Relaxed structures: P21/c MoO2(010) on Fm-3m SrTe(100)

5 cells of MoO2(010) on 6 of SrTe(100), with [201] along [011]; the film is strained by +0.6% and −1.3% in the plane and +0.3% along its normal. The learned potential PET-MAD placed the film on the substrate, for up to three pairs of terminations. DFT then relaxed up to 6 Å on each side of the interface, with the rest of the substrate held and the rest of the film rigid, and the same atoms of each slab alone.

The interface (50 Mo, 100 O, 36 Sr and 36 Te atoms), relaxed in r2SCAN+rVV10:
222
Lattice="-9.446 0 0 -4.723 -14.169 0 0 0 44.8" pbc="T T F"
Te -14.165 -14.165 6.726
Te -9.442 -14.165 6.726
Te -9.442 -9.442 6.726
Te -4.719 -9.442 6.726
Te -9.442 -4.719 6.726
Te -4.719 -4.719 6.726
Sr -11.801 -11.805 6.852
Sr -7.078 -11.805 6.852
Sr -11.801 -7.082 6.852
Sr -7.078 -7.082 6.852
Sr -7.078 -2.359 6.852
Sr -2.355 -2.359 6.852
Sr -14.162 -14.165 10.067
Sr -9.439 -14.165 10.067
Te -11.804 -11.803 10.11
Te -7.081 -11.803 10.11
Sr -9.439 -9.442 10.067
Sr -4.716 -9.442 10.067
Te -11.804 -7.081 10.11
Te -7.081 -7.081 10.11
Sr -9.439 -4.718 10.067
Sr -4.716 -4.718 10.067
Te -7.081 -2.357 10.11
Te -2.358 -2.357 10.11
Sr -11.807 -11.807 13.417
Sr -7.085 -11.807 13.417
Te -9.446 -9.446 13.417
Te -4.723 -9.446 13.417
Sr -7.085 -7.085 13.417
Sr -2.361 -7.085 13.417
Te -9.446 -4.723 13.417
Te -4.723 -4.723 13.417
Sr -7.085 -2.361 13.417
Sr -2.361 -2.361 13.417
Te -4.723 0 13.417
Te 0 0 13.417
Te -11.807 -11.807 16.757
Te -7.085 -11.807 16.757
Sr -9.446 -9.446 16.757
Sr -4.723 -9.446 16.757
Te -7.085 -7.085 16.757
Te -2.361 -7.085 16.757
Sr -9.446 -4.723 16.757
Sr -4.723 -4.723 16.757
Te -7.085 -2.361 16.757
Te -2.361 -2.361 16.757
Sr -4.723 0 16.757
Sr 0 0 16.757
Sr -11.815 -11.867 20.029
Sr -7.07 -11.824 19.974
Te -9.511 -9.505 20.116
Sr -11.796 -7.115 20.126
Sr -7.069 -7.124 20.102
Te -9.485 -4.766 20.101
Sr -7.067 -2.438 20.065
Sr -2.351 -2.377 20.129
Te -9.416 -0.041 20.071
Te -4.736 -0.031 20.071
Te -4.645 -9.484 20.156
Te -4.653 -4.764 20.215
Te -7.051 -11.938 23.068
Te -7.092 -2.437 23.249
Te -7.166 -7.27 23.279
Sr -4.784 -0.07 23.399
Sr -9.377 -9.644 23.523
Sr -9.363 -4.753 23.471
Sr -9.38 -0.032 23.466
Sr -4.745 -9.441 23.583
Te -2.255 -2.207 23.731
Sr -4.724 -4.644 23.824
Te -11.66 -7.073 23.955
Te -11.862 -11.98 24.303
O -8.06 -10.417 25.585
O -8.093 -4.865 25.58
O -5.529 -0.854 25.615
O -5.52 -6.185 25.671
O -10.557 -9.678 25.825
O -8.611 -0.16 25.799
O -4.076 -8.707 25.894
O -10.713 -4.312 25.935
O -6.116 -12.58 25.957
O -4.118 -3.239 26.024
Mo -2.33 -2.623 26.633
Mo -11.711 -8.181 26.668
Mo -11.61 -13.868 26.78
Mo -4.295 -12.821 26.868
Mo -6.847 -11.164 26.876
Mo -4.43 -7.136 26.943
Mo -6.802 -5.383 26.979
Mo -9.208 -4.258 26.989
Mo -4.447 -1.537 26.969
Mo -9.174 -9.896 27.056
O -9.782 -2.5 27.582
O -5.053 -10.974 27.669
O -9.775 -8.125 27.653
O -2.72 -0.938 27.685
O -9.799 -13.811 27.758
O -7.412 -9.408 27.817
O -2.754 -6.591 27.78
O -7.416 -3.753 27.834
O -12.151 -12.306 27.875
O -5.097 -5.322 27.92
O -7.437 -6.673 28.127
O -12.129 -9.433 28.188
O -7.378 -0.974 28.157
O -5.075 -13.857 28.3
O -7.443 -12.269 28.259
O -9.828 -11.079 28.307
O -9.793 -5.401 28.328
O -2.687 -3.758 28.26
O -5.099 -8.158 28.381
O -5.087 -2.511 28.439
Mo -4.319 -9.896 29.237
Mo -9.057 -1.395 29.213
Mo -6.892 -13.925 29.275
Mo -9.068 -12.802 29.268
Mo -11.644 -11.042 29.314
Mo -6.9 -8.231 29.346
Mo -9.057 -7.106 29.267
Mo -2.181 -5.391 29.308
Mo -4.302 -4.237 29.308
Mo -6.913 -2.521 29.352
O -10.876 -12.749 30.24
O -6.163 -9.912 30.225
O -10.872 -7.101 30.218
O -1.437 -1.44 30.183
O -13.264 -11.494 30.326
O -8.539 -8.696 30.328
O -6.161 -4.216 30.26
O -8.555 -3.003 30.31
O -3.795 -0.21 30.313
O -3.778 -5.846 30.357
O -8.525 -0.177 30.636
O -6.157 -12.763 30.735
O -8.543 -11.528 30.668
O -10.881 -9.914 30.743
O -3.803 -8.681 30.658
O -8.527 -5.85 30.65
O -3.811 -3.012 30.696
O -6.156 -7.065 30.755
O -1.432 -4.254 30.756
O -6.164 -1.404 30.772
Mo -11.622 -13.892 31.675
Mo -4.356 -12.763 31.749
Mo -6.899 -11.058 31.675
Mo -9.079 -9.929 31.749
Mo -11.622 -8.225 31.675
Mo -4.356 -7.096 31.749
Mo -6.899 -5.391 31.675
Mo -9.079 -4.262 31.749
Mo -2.176 -2.557 31.675
Mo -4.356 -1.428 31.749
O -9.829 -13.924 32.717
O -5.106 -11.09 32.717
O -9.829 -8.256 32.717
O -5.106 -5.422 32.717
O -9.829 -2.589 32.717
O -12.177 -12.337 32.8
O -7.454 -9.503 32.8
O -2.731 -6.67 32.8
O -7.454 -3.836 32.8
O -2.731 -1.002 32.8
O -7.453 -12.316 33.102
O -12.176 -9.482 33.102
O -7.453 -6.648 33.102
O -2.73 -3.814 33.102
O -7.453 -0.98 33.102
O -5.097 -13.918 33.203
O -9.82 -11.084 33.203
O -5.097 -8.25 33.203
O -9.82 -5.416 33.203
O -5.097 -2.582 33.203
Mo -9.084 -12.76 34.094
Mo -4.361 -9.927 34.094
Mo -9.084 -7.093 34.094
Mo -4.361 -4.259 34.094
Mo -9.084 -1.425 34.094
Mo -6.915 -13.912 34.154
Mo -11.637 -11.079 34.154
Mo -6.915 -8.245 34.154
Mo -2.192 -5.411 34.154
Mo -6.915 -2.577 34.154
O -10.878 -12.744 35.196
O -6.155 -9.91 35.196
O -10.878 -7.076 35.196
O -6.155 -4.243 35.196
O -1.432 -1.409 35.196
O -13.243 -11.495 35.265
O -8.52 -8.661 35.265
O -3.797 -5.827 35.265
O -8.52 -2.993 35.265
O -3.797 -0.159 35.265
O -8.547 -11.553 35.65
O -3.824 -8.719 35.65
O -8.547 -5.885 35.65
O -3.824 -3.052 35.65
O -8.547 -0.218 35.65
O -6.199 -12.828 35.704
O -10.922 -9.994 35.704
O -6.199 -7.161 35.704
O -1.476 -4.327 35.704
O -6.199 -1.493 35.704
Mo -11.545 -13.917 36.487
Mo -6.822 -11.083 36.487
Mo -11.545 -8.249 36.487
Mo -6.822 -5.415 36.487
Mo -2.099 -2.582 36.487
Mo -4.359 -12.691 36.565
Mo -9.082 -9.858 36.565
Mo -4.359 -7.024 36.565
Mo -9.082 -4.19 36.565
Mo -4.359 -1.356 36.565
O -5.368 -11.479 37.675
O -10.091 -8.645 37.675
O -5.368 -5.811 37.675
O -10.091 -2.978 37.675
O -5.368 -0.144 37.675
O -12.596 -13.235 37.928
O -7.873 -10.401 37.928
O -3.15 -7.567 37.928
O -7.873 -4.733 37.928
O -3.15 -1.899 37.928

The strained slab of P21/c MoO2(010) alone (50 Mo and 100 O atoms), relaxed in r2SCAN+rVV10:
150
Lattice="-9.446 0 0 -4.723 -14.169 0 0 0 25.6" pbc="T T F"
O -12.872 -13.696 6.71
O -5.767 -12.341 6.727
O -8.149 -10.862 6.71
O -10.489 -9.507 6.727
O -3.426 -8.029 6.71
O -5.767 -6.674 6.727
O -8.149 -5.195 6.71
O -10.49 -3.84 6.727
O -3.426 -2.361 6.71
O -5.767 -1.006 6.727
Mo -11.481 -14.097 7.99
Mo -6.758 -11.263 7.99
Mo -11.481 -8.429 7.991
Mo -6.758 -5.595 7.991
Mo -2.035 -2.761 7.991
Mo -4.436 -12.786 8.057
Mo -9.159 -9.952 8.057
Mo -4.436 -7.119 8.057
Mo -9.159 -4.285 8.057
Mo -4.436 -1.451 8.057
O -9.643 -13.806 8.688
O -12.093 -12.329 8.748
O -4.92 -10.972 8.688
O -7.37 -9.495 8.748
O -9.643 -8.138 8.688
O -2.647 -6.661 8.748
O -4.92 -5.304 8.688
O -7.37 -3.827 8.748
O -9.643 -2.47 8.688
O -2.647 -0.994 8.748
O -7.36 -12.384 9.313
O -12.083 -9.55 9.313
O -7.36 -6.716 9.313
O -2.637 -3.882 9.313
O -7.36 -1.048 9.313
O -5.074 -13.965 9.373
O -9.797 -11.131 9.373
O -5.074 -8.297 9.373
O -9.797 -5.464 9.373
O -5.074 -2.63 9.373
Mo -6.884 -14.021 10.412
Mo -9.014 -12.853 10.367
Mo -11.607 -11.187 10.412
Mo -4.291 -10.019 10.367
Mo -6.884 -8.353 10.412
Mo -9.014 -7.186 10.367
Mo -2.161 -5.519 10.412
Mo -4.291 -4.352 10.367
Mo -6.884 -2.685 10.412
Mo -9.014 -1.518 10.367
O -10.868 -12.89 11.276
O -6.145 -10.057 11.276
O -10.868 -7.223 11.276
O -6.145 -4.389 11.276
O -1.422 -1.555 11.276
O -13.244 -11.655 11.387
O -8.521 -8.822 11.387
O -3.798 -5.988 11.387
O -8.521 -3.154 11.387
O -3.798 -0.32 11.387
O -6.142 -12.876 11.828
O -8.515 -11.639 11.751
O -10.865 -10.043 11.828
O -3.792 -8.805 11.751
O -6.142 -7.209 11.828
O -8.515 -5.971 11.751
O -10.865 -4.375 11.828
O -3.792 -3.137 11.751
O -6.142 -1.541 11.828
O -8.515 -0.303 11.751
Mo -11.603 -14.013 12.764
Mo -4.337 -12.884 12.837
Mo -6.88 -11.179 12.764
Mo -9.06 -10.05 12.837
Mo -11.603 -8.345 12.764
Mo -4.337 -7.216 12.837
Mo -6.88 -5.512 12.764
Mo -9.06 -4.383 12.837
Mo -2.157 -2.678 12.764
Mo -4.337 -1.549 12.837
O -9.81 -14.045 13.806
O -5.087 -11.211 13.806
O -9.81 -8.377 13.806
O -5.087 -5.543 13.806
O -9.81 -2.71 13.806
O -12.158 -12.458 13.889
O -7.435 -9.624 13.889
O -2.712 -6.791 13.889
O -7.435 -3.957 13.889
O -2.712 -1.123 13.889
O -7.434 -12.437 14.191
O -12.157 -9.603 14.191
O -7.434 -6.769 14.191
O -2.711 -3.935 14.191
O -7.434 -1.101 14.191
O -5.078 -14.039 14.292
O -9.801 -11.205 14.292
O -5.078 -8.371 14.292
O -9.801 -5.537 14.292
O -5.078 -2.703 14.292
Mo -6.895 -14.033 15.243
Mo -9.064 -12.881 15.182
Mo -11.618 -11.2 15.243
Mo -4.341 -10.047 15.182
Mo -6.895 -8.366 15.243
Mo -9.064 -7.214 15.182
Mo -2.172 -5.532 15.243
Mo -4.341 -4.38 15.182
Mo -6.895 -2.698 15.243
Mo -9.064 -1.546 15.182
O -10.859 -12.865 16.284
O -6.136 -10.031 16.284
O -10.859 -7.197 16.284
O -6.136 -4.364 16.284
O -1.413 -1.53 16.284
O -13.224 -11.616 16.353
O -8.501 -8.782 16.353
O -3.778 -5.948 16.353
O -8.501 -3.114 16.353
O -3.778 -0.28 16.353
O -8.527 -11.674 16.738
O -3.804 -8.84 16.738
O -8.527 -6.006 16.738
O -3.804 -3.172 16.738
O -8.527 -0.339 16.738
O -6.18 -12.949 16.792
O -10.903 -10.115 16.792
O -6.18 -7.282 16.792
O -10.903 -4.448 16.792
O -6.18 -1.614 16.792
Mo -11.525 -14.038 17.576
Mo -6.803 -11.204 17.576
Mo -11.525 -8.37 17.576
Mo -6.803 -5.536 17.576
Mo -2.079 -2.703 17.576
Mo -4.339 -12.812 17.654
Mo -9.062 -9.979 17.654
Mo -4.339 -7.145 17.654
Mo -9.062 -4.311 17.654
Mo -4.339 -1.477 17.654
O -5.349 -11.6 18.764
O -10.072 -8.766 18.764
O -5.349 -5.933 18.764
O -10.072 -3.099 18.764
O -5.349 -0.265 18.764
O -12.576 -13.356 19.017
O -7.853 -10.522 19.017
O -3.13 -7.688 19.017
O -7.853 -4.854 19.017
O -3.13 -2.02 19.017
